Relaxed point defects in PbPa2O6 (P-31m)

Each is one defect in a periodic cell, named by the atoms that it adds and removes. Nearby atoms may have rearranged, and its site needn't be the most stable one. Unless it was free, the lattice is the bulk crystal's, which may come from another functional.

One O vacancy (O41Pa14Pb7), relaxed in r2SCAN:
62
Lattice="9.0548 5.2278 0 -6.0365 0 -9.7735 9.0548 15.6833 4.8867" pbc="T T T"
O -0.837 5.236 -8.366
O 1.907 7.235 -8.378
O 4.914 8.585 -8.385
Pa -0.005 6.994 -7.359
Pa -3.031 1.85 -7.322
Pa 0.01 3.517 -7.345
Pa 2.984 8.769 -7.339
O 0.805 5.263 -6.318
O 4.136 7.173 -6.3
O 1.071 8.594 -6.288
O 3.766 10.478 -6.274
O 7.155 12.387 -6.297
O -1.897 3.318 -6.246
Pb 3.07 5.26 -4.926
Pb 6.07 10.485 -4.889
Pb 9.093 15.713 -4.928
Pb 3.351 15.686 -4.704
O 5.214 5.252 -3.592
O 1.903 7.148 -3.55
O 1.852 3.283 -3.523
O 4.919 8.554 -3.525
O 8.231 10.44 -3.496
O 2.171 10.47 -3.534
O 4.924 12.358 -3.497
O 7.901 13.711 -3.5
O 7.899 17.678 -3.507
O 10.978 18.97 -3.491
O -1.082 1.863 -3.45
Pa 5.999 6.975 -2.47
Pa 2.995 8.723 -2.498
Pa 9.067 12.174 -2.471
Pa 12.045 17.425 -2.454
Pa -0.014 3.462 -2.42
Pa 6.039 13.858 -2.423
O 6.697 15.705 -1.543
O 4.071 3.343 -1.428
O 6.554 5.248 -1.375
O 4.08 7.168 -1.436
O 7.117 8.557 -1.405
O 9.858 10.447 -1.411
O 3.755 10.464 -1.418
O 7.168 12.368 -1.364
O 10.166 13.735 -1.432
O 10.146 17.63 -1.397
O 13.216 18.989 -1.409
O 1.174 1.97 -1.349
Pb 3.043 5.233 -0.046
Pb 6.081 10.433 -0.001
Pb 9.115 15.707 0.058
O 4.912 8.536 1.36
O 8.218 10.513 1.382
O 10.911 12.407 1.396
O 11.176 15.682 1.375
O 13.961 17.636 1.37
O 7.961 13.843 1.452
Pa 12.059 13.938 2.423
Pa 12.051 17.438 2.405
Pa 15.043 19.203 2.423
Pa 9.027 12.25 2.478
O 7.098 12.374 3.489
O 12.837 15.691 3.456
O 10.229 13.734 3.555
